Relaxed structures from a DFT study of these cases:
- Al on Ga's site near the interface of amorphous Al2O3 on amorphous InGa3Zn2O8
- Al on Ga's site with added H near the interface of amorphous Al2O3 on amorphous InGa3Zn2O8

They can include metastable forms and reference structures, such as a clean host or a free molecule. Learned potentials proposed many of the starting structures, and made any amorphous part.

A periodic cell (Al52Ga30HIn10O158Zn20, net moment 1 μB), relaxed in r2SCAN:
271
Lattice="11 0 0 0 11 0 0 0 25.3497" pbc="T T T"
Ga 8.383 3.853 0.174
O 7.88 9.368 0.215
O 0.313 9.885 0.264
In 2.547 3.9 0.417
Zn 7.604 0.344 0.693
Zn 3.626 0.661 0.694
O 5.636 7.178 0.724
Ga 9.611 9.075 0.889
Ga 5.573 5.224 0.968
Ga 3.466 7.33 1.018
O 8.965 5.419 1.072
O 5.817 3.19 1.211
O 3.713 5.455 1.162
In 10.986 6.171 1.194
O 1.533 7.7 1.183
O 9.059 2.74 1.504
Zn 0.006 2.859 1.641
O 0.422 0.973 1.732
O 3.025 2.295 1.679
O 3.332 10.076 1.736
Zn 1.481 9.665 1.884
O 9.026 10.537 2.097
O 6.316 0.376 2.16
O 0.802 4.478 2.299
O 9.88 7.769 2.28
Ga 6.05 2.105 2.641
Zn 8.298 6.358 2.66
O 6.026 5.498 2.818
O 3.95 7.787 2.808
Ga 10.34 0.354 3.105
O 7.293 7.951 3.108
Zn 8.826 3.525 3.194
Ga 5.643 7.277 3.378
In 7.317 9.983 3.393
Ga 2.831 2.016 3.46
Ga 3.873 9.849 3.472
O 0.409 9.809 3.577
O 7.314 2.47 3.948
O 4.662 2.55 3.904
Zn 4.761 4.58 3.9
O 0.987 6.757 3.906
Ga 10.701 8.067 3.92
O 2.883 0.348 4.126
Ga 1.245 4.857 4.054
O 8.888 5.162 4.116
O 9.996 1.819 4.211
Zn 2.827 7.166 4.407
O 5.473 9.756 4.358
O 1.723 2.958 4.554
O 3.107 5.214 4.704
O 8.62 10.642 4.911
O 3.044 8.941 5.084
Zn 1.636 10.313 5.122
Ga 8.298 1.465 5.205
O 5.215 7.221 5.216
Ga 5.492 2.47 5.618
O 5.961 4.296 5.637
O 9.964 7.988 5.577
Zn 10.81 2.81 5.746
O 0.46 4.709 5.784
In 7.987 4.809 5.941
Ga 4.793 8.918 6.013
O 6.67 1.193 6.197
Zn 4.849 5.833 6.428
O 8.854 2.813 6.458
In 2.384 3.928 6.51
Zn 10.675 6.34 6.531
In 8.91 9.44 6.633
O 0.509 10.389 6.633
O 4.056 2.603 6.792
O 4.579 10.552 6.986
O 6.869 9.068 7.098
O 0.983 2.486 7.41
O 9.028 5.804 7.372
O 1.166 7.165 7.445
Ga 6.365 10.839 7.571
Zn 1.543 0.621 7.689
O 3.389 5.305 7.731
Ga 0.722 8.871 7.717
O 4.195 8.115 7.816
O 6.057 5.863 7.968
O 8.525 0.134 8.056
In 8.069 2.225 8.439
Ga 4.413 1.99 8.481
H 6.878 4.717 8.455
O 9.996 8.979 8.498
Ga 3.85 9.872 8.613
Zn 2.653 7.01 8.731
O 6.099 1.33 8.77
O 2.008 9.538 8.829
O 3.123 0.781 8.893
In 6.091 7.832 8.863
Ga 4.746 5.059 9.028
O 7.288 4.055 9.087
Ga 0.403 2.703 9.189
Zn 8.987 5.098 9.162
O 9.699 3.211 9.505
O 5.554 9.855 9.516
O 0.194 0.82 9.595
O 4.394 3.385 9.716
Ga 9.531 10.866 9.707
O 1.581 3.959 9.862
O 7.718 7.43 10.042
Ga 9.458 7.951 9.959
O 4.574 6.531 10.106
O 10.018 6.255 10.336
Zn 1.84 10.999 10.317
O 8.237 1.033 10.527
Zn 6.316 0.344 10.587
O 1.873 7.032 10.619
Ga 2.981 3.332 10.929
O 9.804 9.489 11.024
In 0.676 5.413 11.221
O 2.981 9.797 11.272
O 2.386 1.695 11.502
In 9.167 2.591 11.676
Zn 7.829 6.292 11.711
Ga 4.404 6.393 11.921
Ga 2.14 8.326 11.917
O 5.29 1.057 12.072
O 10.975 3.559 12.086
O 8.197 4.453 12.14
O 3.49 4.683 12.101
Zn 3.663 0.145 12.487
O 6.081 6.875 12.464
O 10.276 1.037 12.828
Ga 1.053 1.48 12.819
Ga 9.844 9.12 12.878
O 3.438 7.52 13.031
O 8.513 7.822 12.983
O 0.617 8.361 13.055
O 0.659 5.661 13.329
Ga 6.182 1.866 13.426
O 1.978 0.004 13.5
O 8.028 2.104 13.625
Ga 6.766 8.231 13.568
O 5.99 3.679 13.688
Zn 4.109 4.101 13.801
Al 7.835 4.092 13.832
O 6.576 10.031 13.786
Al 0.162 4.063 13.861
O 1.378 2.766 14.033
Al 0.721 7.08 14.313
O 9.709 10.023 14.476
Ga 9.439 0.937 14.595
O 9.538 4.017 14.602
O 7.509 5.602 14.806
Al 3.751 7.522 14.874
O 4.21 5.712 15.013
O 5.524 1.358 15.134
O 5.785 7.615 15.113
O 3.419 9.32 15.128
Al 2.044 10.465 15.151
O 2.106 6.829 15.321
Al 6.489 10.839 15.324
O 10.358 7.284 15.374
O 3.319 3.428 15.529
Al 5.888 5.79 15.629
Al 8.795 6.493 15.735
Al 1.512 2.507 15.816
O 8.076 0.38 15.924
O 10.57 1.905 15.887
O 0.855 4.295 15.853
Al 2.55 5.139 15.86
O 2.336 0.95 16.047
Al 9.981 8.998 15.98
O 0.721 9.654 16.048
O 8.292 8.215 16.098
Al 4.826 2.697 16.182
Al 9.851 3.565 16.383
O 5.85 4.129 16.491
O 5.786 9.805 16.541
Al 6.631 8.212 16.753
Al 4.122 9.372 16.772
O 9.048 5.187 16.942
O 8.155 2.878 16.962
O 4.106 7.65 17.019
O 6.737 6.37 17.191
Al 7.374 4.43 17.369
Al 8.043 1.217 17.487
O 2.662 5.299 17.606
O 4.391 1.946 17.675
O 2.963 10.207 17.674
O 1.637 2.577 17.765
Al 1.215 9.63 17.777
Al 2.767 1.034 17.92
Al 2.938 6.973 18.149
O 10.271 9.128 18.101
O 10.417 3.48 18.191
O 1.486 7.965 18.242
O 6.622 0.621 18.341
Al 1.29 4.34 18.348
O 9.454 0.831 18.485
Al 0.016 1.814 18.53
O 6.943 8.539 18.479
O 0.986 0.225 18.578
O 0.223 5.738 18.59
Al 9.563 5.064 18.946
Al 7.345 6.836 18.943
Al 10.845 7.442 18.96
O 7.606 4.781 19.092
O 9.092 6.871 19.088
Al 5.223 1.558 19.22
Al 9.556 10.264 19.345
Al 6.474 10.064 19.395
O 4.814 9.355 19.637
O 3.477 0.948 19.684
O 3.556 6.801 19.773
O 6.058 2.907 20.13
O 1.999 4.245 20.061
O 6.054 6.44 20.097
O 0.574 1.908 20.244
O 8.065 10.099 20.228
Al 1.097 0.161 20.473
Al 6.242 4.696 20.523
O 5.797 0.456 20.626
Al 5.005 7.835 20.631
O 2.203 9.743 20.585
O 9.89 4.697 20.666
O 0.281 7.498 20.682
Al 3.882 10.474 20.677
Al 3.046 5.497 20.821
O 10.549 10.332 20.769
Al 1.427 3.028 21.237
O 4.47 4.6 21.387
Al 6.668 1.805 21.479
Al 0.149 5.82 21.536
Al 1.832 8.151 21.526
O 6.355 8.598 21.591
O 8.351 2.336 21.937
O 1.905 6.255 21.924
O 3.695 8.202 21.882
Al 7.716 9.577 21.89
O 7.285 4.874 22.026
Al 8.965 4.197 22.119
O 1.118 0.41 22.273
O 2.796 2.442 22.252
O 0.543 3.993 22.375
O 4.022 10.921 22.485
Al 10.735 10.175 22.586
Al 4.234 3.391 22.66
O 9.206 9.051 22.71
O 7.211 0.107 22.844
O 5.721 2.454 22.839
O 9.877 6.014 22.769
Al 2.595 0.817 23.046
O 0.932 8.832 23.03
Al 8.562 1.381 23.444
Al 6.667 5.761 23.439
O 5.096 6.389 23.421
Al 9.338 7.463 23.533
Al 4.308 7.91 23.482
Al 5.482 10.806 23.529
O 10.049 0.474 23.87
O 9.357 3.705 23.894
Al 0.12 3.952 24.045
O 7.67 7.109 24.033
O 5.48 9.142 24.14
O 4.125 3.491 24.42
O 2.989 8.012 24.646
O 2.195 0.531 24.701
O 7.593 1.928 24.838
Al 5.773 2.602 24.765
O 6.707 4.564 24.809
Al 1.164 8.382 24.77
O 5.189 0.87 24.901
O 0.616 2.583 25.048
O 0.995 5.155 24.972
O 10.367 7.696 24.963
Al 6.669 8.192 25.062
Al 0.484 0.737 25.215

A periodic cell (Al52Ga30HIn10O158Zn20, net moment 1 μB), relaxed in r2SCAN:
271
Lattice="11 0 0 0 11 0 0 0 25.3497" pbc="T T T"
Ga 8.344 3.882 0.224
O 7.849 9.369 0.208
O 0.267 9.891 0.275
In 2.502 3.893 0.421
Zn 7.541 0.317 0.711
Zn 3.588 0.673 0.677
O 5.612 7.184 0.764
Ga 9.564 9.081 0.915
Ga 5.529 5.22 0.959
Ga 3.392 7.323 1.01
O 5.768 3.179 1.204
O 8.905 5.448 1.162
O 3.669 5.458 1.152
In 10.935 6.17 1.216
O 1.477 7.706 1.204
O 8.979 2.81 1.603
O 2.958 2.285 1.671
Zn 10.926 2.855 1.693
O 3.276 10.096 1.721
O 0.346 0.968 1.754
Zn 1.425 9.705 1.896
O 8.966 10.532 2.127
O 6.266 0.343 2.187
O 0.746 4.476 2.334
O 9.844 7.777 2.31
Ga 6.028 2.088 2.621
O 5.989 5.483 2.802
Zn 8.272 6.393 2.772
O 3.889 7.807 2.777
Ga 10.265 0.361 3.147
O 7.238 7.99 3.111
Zn 8.703 3.669 3.269
Ga 5.595 7.273 3.282
Ga 3.829 9.851 3.447
Ga 2.793 1.994 3.451
In 7.277 10.006 3.489
O 0.361 9.821 3.602
O 4.621 2.511 3.859
O 7.271 2.466 3.936
Zn 4.748 4.553 3.906
Ga 10.675 8.076 3.936
O 0.918 6.72 3.994
O 2.833 0.328 4.124
Ga 1.246 4.797 4.083
O 9.991 1.864 4.239
O 8.72 5.237 4.321
Zn 2.798 7.12 4.357
O 5.399 9.772 4.396
O 1.712 2.92 4.58
O 3.076 5.179 4.678
O 8.676 10.691 4.924
O 2.942 8.909 5.047
O 5.117 7.212 5.123
Zn 1.586 10.326 5.139
Ga 8.301 1.535 5.204
Ga 5.443 2.408 5.566
O 5.852 4.222 5.621
O 9.953 7.979 5.607
Zn 10.814 2.788 5.782
O 0.506 4.669 5.847
Ga 4.619 8.848 5.965
O 6.65 1.132 6.104
In 7.78 4.927 6.175
Zn 4.858 5.871 6.405
Zn 10.87 6.426 6.403
O 8.775 2.876 6.495
In 2.457 3.875 6.554
O 4.008 2.391 6.741
In 9.166 9.605 6.713
O 0.571 10.264 6.729
O 4.552 10.428 7.009
O 7.131 9.158 7.221
O 0.963 2.448 7.448
O 1.403 7.035 7.448
Ga 6.332 10.796 7.389
H 9.896 4.637 7.47
O 9.401 5.47 7.512
O 6.446 6.007 7.576
Zn 1.536 0.589 7.751
O 3.725 5.082 7.751
O 4.274 8.019 7.774
Ga 0.894 8.716 7.815
O 8.894 0.253 8.113
O 10.135 8.742 8.446
Ga 4.446 1.886 8.452
In 8.056 2.215 8.492
O 6.139 1.151 8.7
Zn 2.953 6.707 8.693
Ga 3.896 9.751 8.695
In 6.244 7.804 8.771
O 3.156 0.691 8.898
Ga 5.466 4.803 8.912
O 2.072 9.447 8.966
O 7.149 4.006 9.077
Ga 0.394 2.724 9.237
O 9.673 3.249 9.531
Zn 8.721 5.166 9.465
O 5.533 9.672 9.642
O 0.268 0.87 9.748
O 4.529 3.265 9.66
O 1.659 3.94 9.816
Ga 9.591 10.964 9.839
O 4.947 6.287 9.919
O 7.882 7.153 9.92
Ga 9.58 7.883 9.961
O 10.231 6.23 10.34
Zn 1.928 0.02 10.371
Zn 6.3 0.243 10.576
O 8.207 1.037 10.583
O 2.336 6.901 10.699
Ga 3.12 3.314 10.826
O 9.79 9.47 10.993
In 0.866 5.383 11.217
O 3.051 9.82 11.339
O 2.462 1.734 11.517
In 9.17 2.617 11.682
Ga 4.314 6.426 11.683
Zn 7.737 6.341 11.79
Ga 2.219 8.344 11.942
O 5.315 1.065 12.045
O 3.517 4.677 12.026
O 0.018 3.538 12.064
O 8.209 4.501 12.117
O 5.987 6.998 12.348
Zn 3.681 0.203 12.542
O 10.28 1.054 12.811
Ga 1.059 1.544 12.77
Ga 9.835 9.115 12.858
O 3.468 7.493 13.035
O 8.45 7.874 12.951
O 0.62 8.333 12.98
O 0.719 5.648 13.312
Ga 6.188 1.896 13.393
O 1.955 0.047 13.49
Ga 6.678 8.29 13.512
O 8.034 2.144 13.614
O 5.997 3.71 13.655
Al 0.168 4.07 13.839
Al 7.838 4.115 13.814
Zn 4.121 4.179 13.756
O 6.546 10.083 13.766
O 1.368 2.78 14.041
Al 0.736 7.08 14.279
O 9.714 10.032 14.446
Ga 9.451 0.954 14.578
O 9.545 4.049 14.579
O 7.504 5.634 14.77
Al 3.752 7.527 14.85
O 4.209 5.727 15.027
O 5.523 1.395 15.108
O 5.78 7.639 15.088
O 3.4 9.334 15.108
Al 2.03 10.492 15.134
O 2.101 6.845 15.316
O 10.348 7.302 15.307
Al 6.478 10.876 15.309
O 3.314 3.454 15.506
Al 5.89 5.812 15.615
Al 8.79 6.515 15.71
Al 1.513 2.523 15.813
O 8.075 0.397 15.902
O 10.564 1.92 15.88
O 0.843 4.308 15.871
Al 2.548 5.152 15.859
O 2.336 0.966 16.044
Al 9.981 9.011 15.952
O 0.712 9.673 16.037
O 8.3 8.233 16.094
Al 4.818 2.725 16.16
Al 9.864 3.592 16.369
O 5.859 4.147 16.469
O 5.775 9.83 16.517
Al 6.629 8.239 16.73
Al 4.109 9.388 16.748
O 8.161 2.896 16.948
O 9.043 5.209 16.918
O 4.106 7.671 17.017
O 6.735 6.395 17.169
Al 7.377 4.443 17.355
Al 8.046 1.234 17.468
O 2.654 5.315 17.608
O 4.391 1.973 17.659
O 2.962 10.22 17.669
O 1.631 2.589 17.764
Al 1.209 9.646 17.769
Al 2.767 1.051 17.913
Al 2.936 6.991 18.145
O 10.267 9.14 18.099
O 10.409 3.497 18.188
O 1.48 7.98 18.234
O 6.619 0.642 18.326
Al 1.275 4.356 18.341
O 9.444 0.838 18.479
Al 0.007 1.827 18.524
O 6.928 8.564 18.459
O 0.981 0.237 18.576
O 0.208 5.756 18.586
Al 9.549 5.083 18.947
Al 7.331 6.859 18.924
Al 10.835 7.462 18.952
O 7.596 4.803 19.077
O 9.078 6.891 19.081
Al 5.221 1.585 19.207
Al 9.536 10.268 19.34
Al 6.462 10.089 19.375
O 3.482 0.969 19.669
O 4.812 9.373 19.657
O 3.537 6.816 19.777
O 6.048 2.935 20.128
O 1.965 4.26 20.068
O 6.042 6.462 20.084
O 0.553 1.918 20.242
O 8.041 10.095 20.227
Al 1.07 0.17 20.472
Al 6.229 4.722 20.52
O 5.796 0.486 20.619
Al 4.987 7.849 20.641
O 2.192 9.763 20.591
O 9.867 4.715 20.669
O 0.268 7.518 20.675
Al 3.869 10.502 20.671
Al 3.019 5.511 20.821
O 10.525 10.338 20.766
Al 1.385 3.045 21.244
O 4.449 4.62 21.391
Al 6.649 1.838 21.481
Al 0.118 5.846 21.531
Al 1.811 8.166 21.532
O 6.328 8.588 21.63
O 1.874 6.258 21.929
O 3.669 8.197 21.893
Al 7.687 9.578 21.891
O 8.329 2.351 21.974
O 7.263 4.891 22.029
Al 8.953 4.227 22.144
O 1.088 0.419 22.27
O 2.763 2.458 22.252
O 0.482 3.984 22.396
O 3.998 10.939 22.483
Al 10.707 10.186 22.587
Al 4.204 3.407 22.662
O 9.178 9.062 22.713
O 5.697 2.473 22.843
O 9.846 6.043 22.758
O 7.18 0.1 22.857
Al 2.562 0.831 23.044
O 0.899 8.841 23.037
Al 6.639 5.764 23.45
Al 8.514 1.358 23.462
O 5.063 6.386 23.466
Al 9.302 7.479 23.542
Al 4.269 7.906 23.497
Al 5.452 10.796 23.532
O 10.019 0.478 23.874
O 9.31 3.777 23.942
O 7.638 7.109 24.048
Al 0.075 3.96 24.071
O 5.433 9.139 24.164
O 4.088 3.489 24.424
O 2.935 8.008 24.648
O 2.146 0.552 24.698
Al 5.747 2.601 24.766
O 6.676 4.569 24.824
Al 1.111 8.388 24.782
O 5.163 0.868 24.901
O 7.574 1.919 24.868
O 0.955 5.163 24.994
O 10.323 7.698 24.98
O 0.548 2.593 25.085
Al 6.633 8.189 25.078
Al 0.435 0.747 25.229

A periodic cell (Al52Ga30HIn10O158Zn20, net moment 1 μB), relaxed in r2SCAN:
271
Lattice="11 0 0 0 11 0 0 0 25.3497" pbc="T T T"
Ga 8.371 3.881 0.218
O 7.873 9.37 0.226
O 0.282 9.896 0.267
In 2.521 3.912 0.438
Zn 7.586 0.331 0.718
Zn 3.604 0.683 0.679
O 5.667 7.2 0.799
Ga 9.591 9.073 0.924
Ga 5.559 5.229 0.961
Ga 3.404 7.341 1.01
O 3.701 5.481 1.145
O 5.804 3.184 1.21
O 8.947 5.437 1.154
In 10.972 6.175 1.228
O 1.498 7.721 1.183
O 9.013 2.779 1.572
O 0.387 0.969 1.74
O 3.011 2.298 1.676
Zn 10.96 2.854 1.68
O 3.297 10.109 1.723
Zn 1.448 9.709 1.887
O 8.996 10.537 2.13
O 6.293 0.345 2.185
O 0.821 4.458 2.294
O 9.872 7.776 2.325
Ga 6.051 2.089 2.628
O 6.026 5.491 2.804
Zn 8.311 6.373 2.778
O 3.913 7.832 2.771
Ga 10.312 0.361 3.132
Zn 8.758 3.615 3.247
O 7.281 7.965 3.2
Ga 5.615 7.281 3.259
Ga 3.851 9.858 3.447
Ga 2.844 2.01 3.457
In 7.3 9.996 3.473
O 0.394 9.82 3.594
O 7.301 2.449 3.946
O 4.671 2.541 3.886
Zn 4.812 4.573 3.931
O 1.011 6.723 3.863
Ga 1.299 4.816 4.047
Ga 10.742 8.05 3.951
O 2.877 0.343 4.131
O 10.028 1.849 4.229
O 8.82 5.185 4.265
Zn 2.852 7.125 4.389
O 5.421 9.784 4.405
O 1.749 2.929 4.562
O 3.135 5.171 4.695
O 8.679 10.663 4.931
O 5.053 7.222 5.104
O 2.947 8.933 5.067
Zn 1.599 10.359 5.126
Ga 8.345 1.499 5.192
Ga 5.524 2.465 5.584
O 10.074 7.986 5.638
O 5.98 4.27 5.653
Zn 10.79 2.892 5.794
O 0.581 4.708 5.794
Ga 4.621 8.877 5.97
O 6.692 1.166 6.144
In 7.987 4.865 6.181
Zn 5 5.862 6.424
O 8.849 2.801 6.478
In 2.49 3.898 6.508
Zn 10.829 6.335 6.577
H 6.948 7.306 6.598
O 4.062 2.446 6.744
In 9.193 9.589 6.705
O 0.578 10.288 6.718
O 4.595 10.437 7.044
O 6.765 6.521 7.142
O 7.149 9.161 7.24
O 0.967 2.513 7.443
O 1.452 7.041 7.422
Ga 6.389 10.814 7.404
O 9.389 5.543 7.485
Zn 1.447 0.647 7.746
O 3.831 5.097 7.762
O 4.325 8.016 7.807
Ga 0.907 8.72 7.768
O 8.806 0.253 8.104
Ga 4.409 1.815 8.424
In 8.005 2.265 8.441
O 10.165 8.795 8.455
O 7.005 4.16 8.616
O 6.12 1.158 8.726
Zn 2.956 6.753 8.67
Ga 3.886 9.756 8.707
O 3.092 0.661 8.863
In 6.235 7.838 8.895
Ga 5.273 4.639 9.019
O 2.078 9.376 8.979
Ga 0.307 2.799 9.189
Zn 8.84 5.231 9.262
O 9.569 3.282 9.547
O 0.214 0.906 9.681
O 4.457 3.131 9.734
O 5.501 9.685 9.707
O 1.62 3.948 9.821
Ga 9.539 10.989 9.819
O 5.036 6.224 9.92
O 7.904 7.137 9.915
Ga 9.592 7.91 9.948
O 10.276 6.285 10.348
Zn 1.852 10.991 10.333
Zn 6.288 0.269 10.607
O 8.171 1.069 10.583
O 2.431 6.885 10.712
Ga 3.021 3.264 10.872
O 9.752 9.499 10.99
In 0.874 5.403 11.23
O 3.007 9.835 11.33
O 2.39 1.675 11.517
In 9.153 2.632 11.69
Ga 4.284 6.424 11.676
Zn 7.729 6.322 11.763
O 3.509 4.65 12.015
Ga 2.221 8.347 11.953
O 5.281 1.07 12.072
O 10.987 3.57 12.062
O 8.143 4.481 12.113
O 5.968 7.018 12.309
Zn 3.652 0.191 12.543
O 10.25 1.053 12.808
Ga 1.031 1.487 12.804
Ga 9.814 9.104 12.848
O 8.434 7.859 12.943
O 0.604 8.312 12.957
O 3.458 7.495 13.055
O 0.762 5.637 13.323
Ga 6.169 1.889 13.417
O 1.936 0.007 13.514
Ga 6.664 8.281 13.504
O 8.016 2.14 13.63
O 5.974 3.701 13.682
Al 0.166 4.066 13.836
Al 7.817 4.109 13.821
Zn 4.104 4.176 13.758
O 6.542 10.076 13.771
O 1.362 2.763 14.028
Al 0.741 7.078 14.277
O 9.711 10.024 14.437
Ga 9.43 0.948 14.581
O 9.536 4.058 14.57
O 7.49 5.628 14.773
Al 3.749 7.527 14.869
O 4.198 5.723 15.03
O 5.515 1.383 15.129
O 5.777 7.631 15.088
O 3.406 9.332 15.126
Al 2.033 10.479 15.164
O 2.093 6.852 15.334
O 10.343 7.295 15.29
Al 6.473 10.865 15.318
O 3.302 3.448 15.507
Al 5.879 5.806 15.624
Al 8.788 6.504 15.7
Al 1.507 2.521 15.808
O 8.072 0.384 15.908
O 10.554 1.92 15.867
O 0.835 4.302 15.852
Al 2.536 5.151 15.858
Al 9.977 9.002 15.939
O 2.329 0.966 16.05
O 0.702 9.663 16.048
O 8.303 8.223 16.095
Al 4.809 2.724 16.168
Al 9.859 3.591 16.363
O 5.849 4.145 16.483
O 5.777 9.818 16.527
Al 6.634 8.23 16.735
Al 4.112 9.38 16.769
O 8.156 2.892 16.942
O 9.041 5.206 16.915
O 4.106 7.66 17.02
O 6.732 6.39 17.174
Al 7.375 4.44 17.357
Al 8.044 1.232 17.471
O 2.649 5.307 17.606
O 4.382 1.971 17.667
O 2.951 10.217 17.669
O 1.624 2.59 17.764
Al 1.198 9.638 17.783
Al 2.759 1.049 17.919
Al 2.933 6.981 18.146
O 10.273 9.136 18.119
O 10.403 3.493 18.186
O 1.481 7.973 18.24
O 6.617 0.641 18.328
Al 1.28 4.351 18.354
O 9.444 0.839 18.481
Al 0.005 1.828 18.533
O 6.936 8.558 18.464
O 0.98 0.238 18.58
O 0.211 5.748 18.592
Al 7.336 6.854 18.928
Al 9.552 5.075 18.952
Al 10.836 7.455 18.961
O 7.6 4.795 19.079
O 9.082 6.882 19.085
Al 5.218 1.582 19.212
Al 9.543 10.271 19.348
Al 6.467 10.086 19.379
O 4.813 9.371 19.645
O 3.476 0.964 19.676
O 3.546 6.809 19.773
O 6.047 2.931 20.133
O 1.983 4.256 20.071
O 6.048 6.456 20.087
O 0.562 1.922 20.246
O 8.048 10.101 20.229
Al 1.083 0.172 20.475
Al 6.235 4.717 20.526
O 5.794 0.48 20.619
Al 4.994 7.847 20.632
O 2.198 9.757 20.591
O 9.875 4.709 20.673
O 0.272 7.513 20.682
Al 3.877 10.496 20.674
Al 3.032 5.511 20.826
O 10.533 10.347 20.772
Al 1.405 3.042 21.249
O 4.461 4.626 21.405
Al 6.654 1.829 21.484
Al 0.131 5.838 21.538
Al 1.819 8.163 21.533
O 6.336 8.593 21.616
O 1.887 6.262 21.929
O 3.684 8.194 21.888
Al 7.697 9.578 21.892
O 8.336 2.353 21.964
O 7.272 4.893 22.032
Al 8.958 4.221 22.142
O 1.105 0.422 22.272
O 2.783 2.458 22.257
O 0.509 3.995 22.392
O 4.012 10.932 22.486
Al 10.718 10.19 22.589
Al 4.218 3.41 22.675
O 9.189 9.063 22.713
O 7.192 0.107 22.849
O 5.709 2.473 22.847
O 9.859 6.038 22.765
Al 2.581 0.83 23.046
O 0.91 8.842 23.034
Al 8.532 1.369 23.456
Al 6.657 5.77 23.454
O 5.084 6.396 23.492
Al 9.322 7.48 23.545
Al 4.292 7.917 23.492
Al 5.468 10.803 23.537
O 10.034 0.484 23.869
O 9.332 3.76 23.931
O 7.657 7.117 24.045
Al 0.098 3.967 24.067
O 5.462 9.143 24.162
O 4.108 3.497 24.435
O 2.962 8.027 24.644
O 2.166 0.548 24.697
Al 5.763 2.602 24.773
O 6.702 4.576 24.827
Al 1.129 8.394 24.777
O 5.176 0.873 24.903
O 7.587 1.92 24.862
O 0.977 5.174 24.986
O 10.341 7.701 24.983
O 0.578 2.596 25.073
Al 6.659 8.195 25.081
Al 0.456 0.751 25.221
